Relaxed structures: amorphous SiO2/HfO2 with an oxide layer of 75% Tm and 25% Pa

Each slab has the added oxide between SiO2 below and HfO2 above. Learned potentials melted, quenched and relaxed it. DFT then relaxed only its middle, for up to 12 steps.

A slab (Hf24O110Pa2Si24Tm6), relaxed in r2SCAN:
166
Lattice="10.5 0 0 0 10.5 0 0 0 29" pbc="T T F"
O 6.931 1.698 5.116
O 6.355 4.455 5.346
O 7.755 9.486 5.34
O 8.863 3.273 5.465
O 6.727 7.056 5.615
O 9.401 7.14 5.703
Si 7.271 3.165 5.76
Si 6.895 0.259 5.918
O 5.298 10.439 5.92
O 0.881 2.665 5.953
O 4.234 6.1 6.03
Si 8.002 7.991 6.002
Si 5.842 5.8 6.161
O 1.516 6.285 6.169
O 3.029 1.208 6.538
Si 10.006 3.238 6.602
O 3.01 3.944 6.561
Si 10.464 6.344 6.709
Si 2.876 5.554 6.754
Si 2.219 2.569 6.872
O 10.113 4.796 7.048
Si 4.367 0.51 7.123
O 7.133 3.147 7.373
O 7.339 0.576 7.476
O 8.03 8.326 7.587
O 6.109 5.636 7.748
O 9.803 2.257 7.921
O 5.075 1.674 8.026
O 10.271 7.116 8.133
O 4.183 9.731 8.086
Si 6.678 1.872 8.243
O 2.779 5.827 8.354
O 1.797 2.549 8.452
Si 8.895 7.682 8.792
O 8.274 6.201 9.133
Si 0.303 2.534 9.157
Si 6.722 5.858 9.193
O 2.4 8.352 9.305
Si 2.465 6.765 9.621
Si 3.489 9.531 9.576
O 7.32 1.743 9.746
O 0.174 3.996 9.802
O 6.065 7.169 9.851
O 9.043 8.667 10.015
O 6.439 4.568 10.138
O 10.091 1.532 10.263
O 1.17 6.295 10.434
O 2.845 0.25 10.481
O 3.664 6.521 10.687
O 4.583 9.006 10.651
Si 8.548 1.88 10.842
Si 4.947 7.458 10.935
Si 0.772 4.855 11.011
O 8.496 3.42 11.283
Si 7.349 4.534 11.493
O 2.07 4.003 11.554
Tm 9.53 9.537 11.786
O 7.779 6.002 11.9
Si 2.326 0.078 12.06
O 1.05 9.643 12.064
O 8.495 0.929 12.158
O 10.209 5.179 12.155
O 5.283 7.283 12.495
O 4.281 2.735 12.616
O 1.926 1.588 12.684
Si 2.685 3.031 12.672
O 6.531 4.004 12.784
O 3.335 10.028 13.223
Tm 7.186 7.108 13.528
O 8.715 8.511 13.46
Si 5.53 3.091 13.608
Si 9.891 5.121 13.726
O 9.703 3.5 13.963
Tm 4.015 8.191 14.018
O 2.463 3.763 14.112
O 6.311 1.846 14.262
O 0.637 5.961 14.299
O 8.6 5.73 14.589
O 5.934 8.699 14.661
O 4.995 4.133 14.781
O 0.011 0.005 14.859
Pa 8.848 1.86 14.85
O 3.264 6.257 14.858
Si 3.492 4.64 15.016
Tm 5.563 0.138 15.453
Tm 9.121 8.927 15.463
O 7.851 0.23 15.649
Pa 1.874 0.682 15.634
O 3.661 1.441 15.591
O 0.312 2.193 15.938
O 3.527 9.261 15.91
Hf 1.401 6.276 16.047
O 7.923 3.435 16.111
O 0.356 7.965 16.304
O 2.955 4.464 16.538
Hf 8.415 5.406 16.724
O 7.974 7.384 16.715
O 10.445 5.184 16.777
O 5.619 10.001 17.61
O 2.097 1.865 17.793
O 2.295 7.178 17.797
O 5.364 7.465 17.83
O 1.837 9.853 17.768
O 8.881 1.682 17.889
O 5.385 2.265 17.927
Tm 0.126 3.191 17.93
O 6.547 5.006 17.95
Hf 3.784 8.745 17.861
O 9.09 9.354 17.99
Hf 7.343 3.078 18.132
Hf 3.535 3.288 18.181
Hf 7.122 8.591 18.199
Hf 0.418 8.504 18.325
O 8.858 4.34 18.465
O 1.724 4.254 18.86
O 4.076 4.815 19.346
Hf 5.48 0.773 19.405
Hf 5.578 6.15 19.356
O 3.788 10.068 19.415
Hf 9.067 0.51 19.486
Hf 1.966 0.69 19.469
Hf 2.239 6.01 19.534
O 7.2 10.109 19.602
O 0.263 1.967 19.839
O 0.532 7.168 19.78
O 7.168 7.386 19.781
O 0.323 9.941 19.779
O 3.697 2.058 19.898
O 7.204 2.118 19.908
O 3.834 7.335 19.894
O 2.047 0.876 21.558
O 5.55 0.876 21.558
O 9.045 0.87 21.555
O 2.042 6.125 21.556
O 5.548 6.127 21.553
O 9.051 6.12 21.554
O 2.048 3.401 21.747
O 5.547 3.402 21.744
O 9.049 8.647 21.747
O 2.047 8.651 21.747
O 5.547 8.653 21.745
O 9.047 3.396 21.75
Hf 0.298 2.282 22.039
Hf 3.797 2.285 22.039
Hf 7.296 2.283 22.04
Hf 0.297 7.531 22.04
Hf 3.796 7.536 22.037
Hf 7.296 7.534 22.035
Hf 2.047 4.869 23.138
Hf 5.547 4.87 23.135
Hf 9.047 4.868 23.139
Hf 2.048 10.118 23.14
Hf 5.548 10.119 23.138
Hf 9.047 10.116 23.138
O 0.295 0.908 23.51
O 3.797 0.91 23.51
O 7.298 0.91 23.514
O 0.294 6.158 23.515
O 3.795 6.16 23.506
O 7.297 6.161 23.506
O 0.298 3.717 23.565
O 3.798 3.72 23.564
O 7.294 3.72 23.565
O 0.298 8.967 23.566
O 3.798 8.968 23.566
O 7.296 8.968 23.562

A slab (Hf24O110Pa2Si24Tm6), relaxed in r2SCAN:
166
Lattice="10.5 0 0 0 10.5 0 0 0 30" pbc="T T F"
O 0.493 5.216 5.451
O 2.573 7.153 5.639
O 10.473 7.84 5.894
O 10.097 2.412 6.054
Si 1.056 6.641 6.076
O 5.292 7.533 6.158
O 3.752 9.564 6.191
O 7.954 8.522 6.304
Si 0.107 3.94 6.443
O 7.368 5.939 6.518
Si 3.743 7.962 6.491
O 5.491 1.182 6.657
Si 6.806 7.455 6.774
Si 9.496 8.738 6.846
O 10.063 10.273 6.781
O 2.925 1.389 6.93
Si 4.159 0.345 7.083
O 1.523 3.655 7.147
O 8.011 1.134 7.191
Si 9.605 1.288 7.162
O 6.892 3.44 7.311
O 9.396 4.462 7.38
Si 7.82 4.749 7.544
Si 6.64 1.864 7.588
O 1.114 6.364 7.668
Si 2.595 2.684 7.82
O 3.906 3.559 8.139
O 3.295 7.754 8.055
O 6.683 7.696 8.386
O 9.544 8.254 8.407
O 5.128 5.672 8.607
O 4.412 10.347 8.619
O 10.08 1.79 8.656
Si 2.109 6.927 8.8
O 7.615 5.301 9.062
O 6.284 1.548 9.154
O 2.072 2.208 9.256
Si 4.027 4.717 9.26
Si 6.416 6.373 9.27
O 0.892 10.207 9.325
O 2.704 5.613 9.518
Si 0.756 1.3 9.646
Si 0.08 8.821 9.567
Si 5.405 0.338 9.83
O 1.262 7.758 9.863
O 6.333 9.624 10.382
O 4.364 4.227 10.76
O 6.299 6.921 10.77
O 9.686 8.932 10.864
O 4.566 0.894 11.113
O 0.309 1.502 11.157
Si 6.323 8.408 11.465
Si 3.855 4.312 12.294
O 7.683 8.483 12.41
Si 9.264 8.975 12.395
O 5.081 8.473 12.459
Si 10.175 1.37 12.643
Si 4.724 1.236 12.696
O 2.27 4.387 12.718
O 9.276 0.025 12.847
O 9.122 2.606 12.818
O 4.269 2.809 12.866
O 9.462 5.405 12.89
O 4.581 5.397 13.212
O 10.046 7.938 13.34
O 6.112 0.837 13.353
O 3.484 0.621 13.637
Si 9.211 3.983 13.637
O 2.475 7.509 13.601
O 0.841 1.379 13.691
Tm 1.005 6.13 13.742
Hf 4.346 7.341 13.937
Tm 2.206 2.825 14.248
O 6.38 6.686 14.268
O 0.103 3.95 14.55
O 7.885 4.316 14.533
Pa 8.306 6.743 14.467
O 4.591 9.086 15.073
Tm 6.632 10.236 15.087
Si 3.703 10.438 15.117
O 8.216 8.709 15.206
O 4.03 3.334 15.525
Pa 5.743 4.752 15.614
O 1.896 5.561 15.782
O 9.906 6.394 15.846
O 2.196 10.49 15.798
O 4.362 6.334 15.868
O 4.766 0.82 15.97
O 1.364 2.623 16.339
Hf 0.283 4.594 16.537
O 7.237 6.008 16.657
O 6.362 3.041 16.753
Tm 9.671 9.069 16.803
O 7.85 10.495 16.845
Si 1.593 1.143 16.888
Hf 4.495 2.402 17.308
Hf 3.048 6.012 17.513
O 0.373 0.386 17.654
O 4.444 4.548 17.726
O 2.836 1.078 17.942
O 9.487 3.93 17.92
O 3.425 7.907 18.141
O 0.656 8.091 18.112
O 1.387 4.932 18.227
O 5.817 0.997 18.386
O 6.095 8.087 18.414
Hf 7.41 6.464 18.638
O 8.644 8.38 18.588
Tm 2.192 9.527 18.6
Hf 7.166 9.889 18.631
Tm 7.696 2.675 18.667
O 6.786 4.584 18.902
O 8.562 0.6 19.372
O 4.025 2.745 19.404
O 9.131 6.092 19.635
O 3.818 6.055 19.723
Hf 0.016 4.456 19.785
Hf 5.064 4.457 19.895
Hf 10.297 7.769 19.893
Hf 4.711 7.889 19.89
Hf 10.307 1.219 20.05
Hf 4.777 1.001 20.107
O 3.691 9.755 20.073
O 9.19 2.906 20.185
O 0.762 9.762 20.323
O 1.151 2.733 20.361
O 6.257 6.463 20.419
O 6.267 2.636 20.488
O 1 6.292 20.465
O 6.226 9.844 20.456
O 5.081 1.03 22.074
O 10.332 1.027 22.07
O 5.081 4.534 22.076
O 10.333 4.528 22.066
O 5.08 8.03 22.077
O 10.33 8.027 22.067
O 2.361 1.026 22.273
O 7.611 1.026 22.26
O 2.362 4.525 22.27
O 7.611 4.526 22.261
O 2.361 8.028 22.272
O 7.608 8.024 22.268
Hf 1.248 2.776 22.555
Hf 6.496 2.776 22.551
Hf 1.249 6.276 22.552
Hf 6.494 6.274 22.559
Hf 1.247 9.775 22.555
Hf 6.496 9.776 22.554
Hf 3.835 1.026 23.662
Hf 9.082 1.024 23.652
Hf 3.834 4.526 23.663
Hf 9.084 4.524 23.651
Hf 3.834 8.026 23.663
Hf 9.085 8.023 23.653
O 5.131 2.779 24.028
O 10.379 2.779 24.026
O 5.131 6.277 24.038
O 10.38 6.274 24.023
O 5.133 9.779 24.032
O 10.38 9.772 24.026
O 2.688 2.776 24.087
O 7.938 2.774 24.075
O 2.688 6.277 24.082
O 7.939 6.272 24.081
O 2.69 9.777 24.086
O 7.939 9.777 24.076

A slab (Hf24O110Pa2Si24Tm6), relaxed in r2SCAN:
166
Lattice="10.5 0 0 0 10.5 0 0 0 29" pbc="T T F"
O 1.396 0.926 5.045
O 4.021 1.155 5.087
O 2.792 8.955 5.092
O 6.609 2.054 5.241
O 0.823 3.657 5.351
Si 2.76 0.124 5.505
O 9.337 1.757 5.492
O 4.261 6.503 5.542
O 4.731 3.863 5.615
Si 0.438 2.083 5.735
Si 5.057 2.26 5.773
O 1.676 6.366 5.94
Si 2.963 7.455 5.923
Si 7.914 2.068 6.246
O 9.622 5.495 6.152
Si 0.707 5.04 6.289
Si 5.08 5.308 6.34
O 6.716 5.609 6.353
O 8.079 3.522 6.95
Si 8.201 5.135 6.922
O 2.84 0.066 7.125
O 0.707 1.94 7.317
O 7.493 1.018 7.436
O 5.08 1.998 7.386
O 3.342 8.028 7.4
O 5.368 9.921 7.699
O 1.086 4.467 7.801
O 4.499 5.243 7.87
Si 3.788 9.513 7.893
Si 6.01 0.874 8.115
O 8.447 5.785 8.379
Si 0.792 3.009 8.52
O 9.78 2.984 9.148
O 7.95 8.368 9.304
Si 5.036 5.331 9.436
O 3.548 9.566 9.462
O 8.991 0.443 9.583
Si 7.905 6.745 9.558
O 5.788 1.137 9.723
O 6.334 6.288 9.729
O 1.769 2.638 9.751
O 5.48 3.818 9.941
Si 9.192 1.929 10.221
Si 8.781 9.463 10.235
O 3.781 5.872 10.303
O 10.245 8.768 10.458
Si 6.148 2.513 10.588
O 7.75 2.544 10.714
O 9.015 6.479 10.745
O 1.306 6.673 10.945
Si 10.336 7.338 11.224
Tm 4.051 10.405 11.198
Si 1.429 2.104 11.291
O 10.309 1.849 11.4
Si 2.839 6.5 11.458
O 2.317 0.839 11.637
O 8 9.705 11.604
O 5.412 2.05 12.012
O 3.479 7.923 12.019
O 1.828 3.283 12.316
O 2.92 5.56 12.78
O 10.206 7.564 12.801
O 5.261 9.49 12.791
O 6.078 4.273 13.118
O 5.697 6.888 13.181
Si 4.592 8.061 13.256
Tm 7.202 10.172 13.406
Si 5.999 2.705 13.457
Si 2.107 4.345 13.47
O 7.399 1.882 13.64
Si 6.21 5.611 14.097
O 0.741 4.858 14.177
Si 9.981 8.244 14.226
O 0.34 9.603 14.428
O 8.394 8.65 14.501
O 7.732 5.701 14.555
O 3.944 8.235 14.723
O 2.83 3.76 14.822
O 5.3 2.458 14.886
O 2.939 0.844 15.239
O 10.475 2.399 15.205
O 10.398 7.109 15.337
O 5.261 5.471 15.38
O 6.061 10.135 15.457
Tm 8.225 2.424 15.612
O 8.946 0.511 15.821
Pa 0.774 0.585 15.959
Hf 4.068 9.818 16.012
Pa 0.86 4.256 16.185
Hf 3.805 2.543 16.263
O 9.158 4.135 16.434
Tm 8.415 6.366 16.404
Hf 7.765 9.496 16.395
O 1.929 9.331 16.65
O 2.29 6.13 16.767
O 1.836 2.511 16.892
O 6.794 7.785 16.917
Tm 4.477 6.351 17.042
Hf 0.974 7.6 17.04
O 9.498 8.552 17.15
O 4.1 0.902 17.567
O 4.343 8.641 17.594
O 4.097 4.087 17.695
O 10.303 5.863 17.708
O 7.605 2.341 17.806
O 7.458 5.263 18.068
O 0.134 0.588 18.22
O 7.33 10.229 18.23
Hf 8.809 3.813 18.482
O 0.341 3.646 18.769
Hf 6 8.674 18.765
O 5.357 6.834 19.068
O 0.833 7.638 19.13
Tm 9.685 9.074 19.181
O 7.814 7.901 19.533
Hf 3.739 0.711 19.637
Hf 7.299 1.252 19.659
O 2.525 2.354 19.715
Hf 3.964 3.828 19.673
Hf 0.492 5.718 19.681
Hf 0.515 1.676 19.821
O 5.247 2.16 19.766
Hf 7.068 6.077 19.834
O 8.935 2.435 19.995
O 2.242 4.994 20.218
O 9.032 5.175 20.201
O 5.464 10.085 20.168
O 1.926 10.462 20.236
O 8.884 0.006 20.376
O 5.616 4.727 20.357
O 0.265 1.052 21.916
O 3.775 1.052 21.918
O 7.264 1.053 21.919
O 0.269 6.304 21.916
O 3.773 6.301 21.917
O 7.267 6.303 21.917
O 0.269 3.773 22.105
O 3.771 3.771 22.107
O 7.273 3.773 22.109
O 0.265 9.024 22.119
O 3.768 9.023 22.116
O 7.263 9.022 22.117
Hf 2.021 4.887 22.394
Hf 5.521 4.889 22.394
Hf 9.02 4.887 22.395
Hf 2.017 10.135 22.4
Hf 5.516 10.139 22.405
Hf 9.013 10.136 22.402
Hf 0.267 2.3 23.499
Hf 3.769 2.3 23.5
Hf 7.269 2.301 23.503
Hf 0.266 7.546 23.505
Hf 3.767 7.547 23.505
Hf 7.263 7.547 23.506
O 2.017 1.001 23.872
O 5.517 1.004 23.881
O 9.014 1.001 23.875
O 2.018 3.443 23.918
O 5.52 3.447 23.92
O 9.022 3.445 23.924
O 2.017 6.247 23.872
O 5.518 6.25 23.875
O 9.017 6.249 23.873
O 2.017 8.69 23.928
O 5.514 8.694 23.934
O 9.013 8.691 23.93

A slab (Hf24O110Pa2Si24Tm6), relaxed in r2SCAN:
166
Lattice="10.5 0 0 0 10.5 0 0 0 29" pbc="T T F"
O 1.267 0.123 5.132
O 0.49 7.967 5.236
O 6.557 0.323 5.326
O 2.345 2.781 5.304
O 3.813 0.568 5.444
O 9.202 10.196 5.373
O 9.549 5.747 5.625
O 5.148 8.707 5.733
Si 0.176 9.542 5.704
Si 2.338 1.19 5.761
O 1.743 5.409 5.789
O 7.135 4.186 5.95
O 4.388 4.452 6.017
Si 0.481 6.482 6.022
O 7.004 6.656 6.045
Si 5.132 10.328 5.989
Si 2.765 4.144 6.159
Si 8.097 5.47 6.325
Si 7.849 10.387 6.257
Si 6.256 7.944 6.664
Si 5.749 4.013 6.84
O 7.51 8.94 6.928
O 1.971 1.234 7.345
O 0.181 9.492 7.318
O 5.652 2.505 7.394
O 7.8 0.941 7.519
O 5.297 0.058 7.615
O 0.517 6.892 7.596
O 2.685 3.723 7.729
O 8.501 5.274 7.901
O 5.387 7.601 7.995
Si 6.307 1.23 8.166
O 5.978 4.854 8.231
Si 0.326 8.301 8.386
Si 2.272 2.344 8.475
O 0.787 2.829 8.963
O 9.494 8.627 9.178
O 1.625 8.335 9.308
Si 5.347 8.051 9.53
Si 8.409 5.192 9.585
O 6.574 1.089 9.777
O 2.995 1.744 9.803
Si 5.651 5.142 9.788
O 6.55 9.039 9.841
O 4.056 8.876 10.023
O 8.244 6.717 10.147
O 9.623 4.301 10.223
O 4.145 4.672 10.234
O 7.064 4.513 10.306
O 5.523 6.671 10.326
Si 0.54 3.518 10.393
Si 8.972 8.129 10.599
Si 2.555 8.642 10.554
O 1.615 4.691 10.793
Si 6.894 10.301 10.79
O 2.084 10.104 11.149
Si 2.285 1.261 11.246
Si 3.003 5.396 11.181
O 2.757 7.097 11.317
O 8.381 9.608 11.259
O 0.91 2.216 11.386
O 10.17 7.586 11.51
O 6.266 0.08 12.235
O 3.217 1.565 12.53
O 3.512 5.123 12.709
O 7.701 7.317 13.195
O 9.379 4.824 13.259
Hf 9.665 6.825 13.275
O 8.682 2.119 13.547
O 5.017 7.765 13.582
O 2.674 8.916 13.556
O 9.989 9.026 13.641
Tm 8.343 10.482 13.646
O 1.15 6.437 13.69
Hf 3.083 7.021 13.677
Pa 4.471 10.3 13.922
Tm 3.822 3.306 13.986
Si 8.727 3.617 14.128
Si 6.528 7.751 14.196
O 5.008 1.6 14.452
O 7.247 4.146 14.636
O 6.747 9.318 14.595
O 2.044 3.534 15.023
O 1.779 0.247 15.061
Pa 0.718 9.039 15.287
O 6.495 6.641 15.425
O 9.872 7.082 15.42
O 9.709 3.596 15.476
O 9.57 0.174 15.568
Tm 0.711 1.937 15.628
O 4.852 4.433 15.634
Tm 0.861 5.291 15.601
O 2.71 6.925 15.642
Si 6.367 5.014 15.684
O 4.245 9.956 15.898
O 7.132 4.93 17.162
O 10.186 8.909 17.327
O 2.253 1.848 17.419
O 10.034 5.342 17.431
O 2.186 8.944 17.403
O 7.573 1.711 17.462
O 10.191 1.812 17.48
O 4.733 1.915 17.478
O 2.117 5.165 17.459
Tm 8.875 7.181 17.453
O 7.604 9.011 17.459
Hf 3.319 7.094 17.595
Hf 3.655 0.13 17.715
Hf 8.901 0.129 17.657
Tm 8.887 3.506 17.66
Hf 3.659 3.629 17.858
O 4.599 5.596 18.08
O 4.738 8.357 18.072
Hf 6.238 1.805 18.956
Hf 0.916 8.866 19.043
Hf 6.383 8.935 19.012
O 5.126 0.094 19.119
Hf 0.99 1.834 19.068
Hf 6.287 5.17 19.077
Hf 0.814 5.345 19.058
O 10.299 0.075 19.238
O 10.264 7.15 19.205
O 5.088 3.518 19.302
O 10.374 3.569 19.302
O 7.295 7.006 19.317
O 2.339 7.082 19.402
O 2.375 0.083 19.461
O 7.632 0.11 19.5
O 2.425 3.529 19.48
O 7.598 3.612 19.465
O 1.213 1.824 21.147
O 6.457 5.324 21.137
O 6.46 8.819 21.145
O 6.46 1.83 21.152
O 1.205 5.328 21.151
O 1.206 8.818 21.152
O 3.737 1.822 21.346
O 8.986 1.826 21.34
O 3.731 5.323 21.339
O 8.984 5.326 21.349
O 3.734 8.822 21.34
O 8.985 8.827 21.353
Hf 2.622 0.072 21.631
Hf 7.873 0.076 21.636
Hf 2.621 3.573 21.63
Hf 7.87 3.576 21.63
Hf 2.616 7.073 21.634
Hf 7.872 7.075 21.631
Hf 5.205 1.823 22.735
Hf 10.457 1.826 22.729
Hf 5.207 5.323 22.722
Hf 10.455 5.325 22.738
Hf 5.206 8.82 22.728
Hf 10.457 8.824 22.739
O 1.25 0.075 23.102
O 6.499 0.072 23.103
O 1.25 3.576 23.102
O 6.5 3.58 23.103
O 1.249 7.075 23.112
O 6.498 7.07 23.098
O 4.059 0.071 23.159
O 9.31 0.082 23.164
O 4.059 3.574 23.156
O 9.308 3.573 23.159
O 4.059 7.073 23.155
O 9.307 7.076 23.164

A slab (Hf24O110Pa2Si24Tm6), relaxed in r2SCAN:
166
Lattice="10.5 0 0 0 10.5 0 0 0 29" pbc="T T F"
O 7.506 3.908 5.091
O 5.923 6.235 5.281
O 10.264 2.8 5.369
Si 8.931 3.667 5.878
O 4.933 3.802 5.925
Si 6.281 4.722 5.853
O 3.517 6.931 5.91
O 5.306 8.948 5.923
O 1.143 0.468 5.999
O 2.437 2.69 6.005
Si 5.055 7.336 6.147
O 4.754 1.205 6.217
O 9.44 5.187 6.188
Si 0.943 2.064 6.284
O 1.452 8.335 6.405
Si 3.985 2.627 6.554
O 1.377 5.684 6.73
Si 2.263 7.018 6.913
Si 4.836 10.209 6.882
Si 1.723 9.815 6.984
O 8.547 2.899 7.26
O 6.855 5.044 7.342
O 3.308 9.922 7.309
Si 10.419 5.594 7.409
O 5.298 7.05 7.734
O 0.447 2.175 7.854
O 3.798 2.827 8.158
O 10.167 6.987 8.185
O 5.816 10.239 8.187
Si 6.586 6.3 8.326
Si 9.658 3 8.439
O 7.691 7.498 8.391
O 1.031 9.946 8.406
O 2.628 7.058 8.494
O 10.247 4.505 8.591
Si 9.089 7.475 9.266
O 5.866 1.902 9.55
Si 6.191 0.309 9.618
Si 4.374 2.522 9.664
O 8.919 2.829 9.842
O 6.29 5.819 9.82
O 9.533 8.927 9.77
Si 0.334 9.905 9.832
Si 2.312 6.894 10.09
O 7.678 0.173 10.152
O 10.137 0.697 10.54
O 4.411 3.877 10.506
O 0.793 7.201 10.46
O 3.599 1.427 10.634
O 8.752 6.478 10.558
O 5.275 9.966 10.666
O 2.423 5.424 10.826
O 1.561 9.791 10.832
Si 7.277 5.871 11.082
O 3.219 7.851 11.082
Si 8.734 0.511 11.316
Si 8.793 3.374 11.381
O 7.502 4.347 11.567
Si 4.468 0.44 11.659
Si 3.438 4.45 11.662
Si 2.344 8.938 11.922
O 10.042 4.139 11.975
O 8.396 1.934 12.101
Tm 0.19 6.135 12.177
O 6.789 6.805 12.272
O 2.613 3.412 12.517
O 8.661 10.026 12.618
O 3.337 10.114 12.553
O 5.431 1.177 12.68
O 4.352 5.333 12.677
O 1.288 8.384 13.006
Tm 2.4 1.629 13.597
O 9.353 7.267 13.604
Tm 7.149 0.849 13.924
Hf 10.185 9.298 14.048
O 0.62 0.543 14.104
O 1.125 5.613 14.146
Hf 7.42 6.766 14.144
Si 4.639 5.525 14.239
O 4.689 7.101 14.606
O 6.159 5.055 14.674
O 8.01 2.52 14.928
O 1.33 3.024 14.97
O 3.775 1.509 15.072
Si 1.897 4.52 15.09
O 3.536 4.688 15.142
O 8.558 5.541 15.246
O 8.837 10.405 15.341
Tm 10.011 1.863 15.541
O 7.128 8.075 15.535
O 6.096 10.345 15.519
Hf 10.341 6.398 15.68
O 0.158 8.292 15.696
Hf 7.442 4.03 16.135
Hf 5.038 8.007 16.397
O 1.334 5.108 16.524
Hf 4.755 0.997 16.577
O 5.769 2.901 16.578
O 9.385 3.761 16.819
Hf 7.697 9.658 16.892
O 3.949 9.513 16.951
O 4.146 6.534 17.457
O 0.04 1.65 17.574
Tm 4.702 4.366 17.689
O 9.955 6.319 17.699
O 6.734 0.677 17.81
O 6.632 5.321 17.761
O 6.444 8.3 17.886
O 3.168 1.295 17.964
O 9.33 9.391 18.204
Pa 0.336 3.95 18.332
O 2.74 4.16 18.618
O 1.669 7.927 18.844
Tm 3.11 9.653 18.977
Hf 6.186 6.819 19.244
O 8.574 2.681 19.273
O 5.123 2.908 19.291
Hf 2.986 6.417 19.32
Pa 10.076 7.644 19.301
Hf 9.978 0.963 19.358
Hf 6.821 1.74 19.487
Hf 3.232 2.276 19.621
O 4.334 7.948 19.588
O 1.009 2.609 19.726
O 8.19 6.829 19.686
O 0.985 5.624 19.845
O 4.75 5.437 19.878
O 1.132 10.419 19.924
O 8.154 0.228 20.02
O 4.53 0.432 19.995
O 2.917 6.694 21.536
O 6.415 6.698 21.535
O 9.921 6.695 21.539
O 2.918 1.447 21.552
O 9.919 1.446 21.553
O 6.419 1.451 21.552
O 2.918 4.165 21.737
O 6.42 4.169 21.739
O 9.922 4.165 21.735
O 2.917 9.419 21.744
O 6.42 9.423 21.747
O 9.918 9.419 21.743
Hf 1.168 0.033 22.035
Hf 4.668 0.033 22.034
Hf 8.17 0.035 22.037
Hf 1.17 5.281 22.018
Hf 4.668 5.281 22.018
Hf 8.172 5.281 22.016
Hf 2.919 2.696 23.134
Hf 6.42 2.699 23.134
Hf 9.921 2.699 23.134
Hf 2.917 7.94 23.125
Hf 6.418 7.941 23.125
Hf 9.918 7.943 23.127
O 1.172 1.4 23.511
O 4.67 1.399 23.51
O 8.17 1.401 23.511
O 8.172 3.844 23.549
O 1.171 6.645 23.495
O 4.667 6.644 23.493
O 8.167 6.646 23.489
O 1.169 3.843 23.553
O 4.668 3.842 23.55
O 1.166 9.087 23.556
O 4.666 9.085 23.555
O 8.169 9.087 23.558
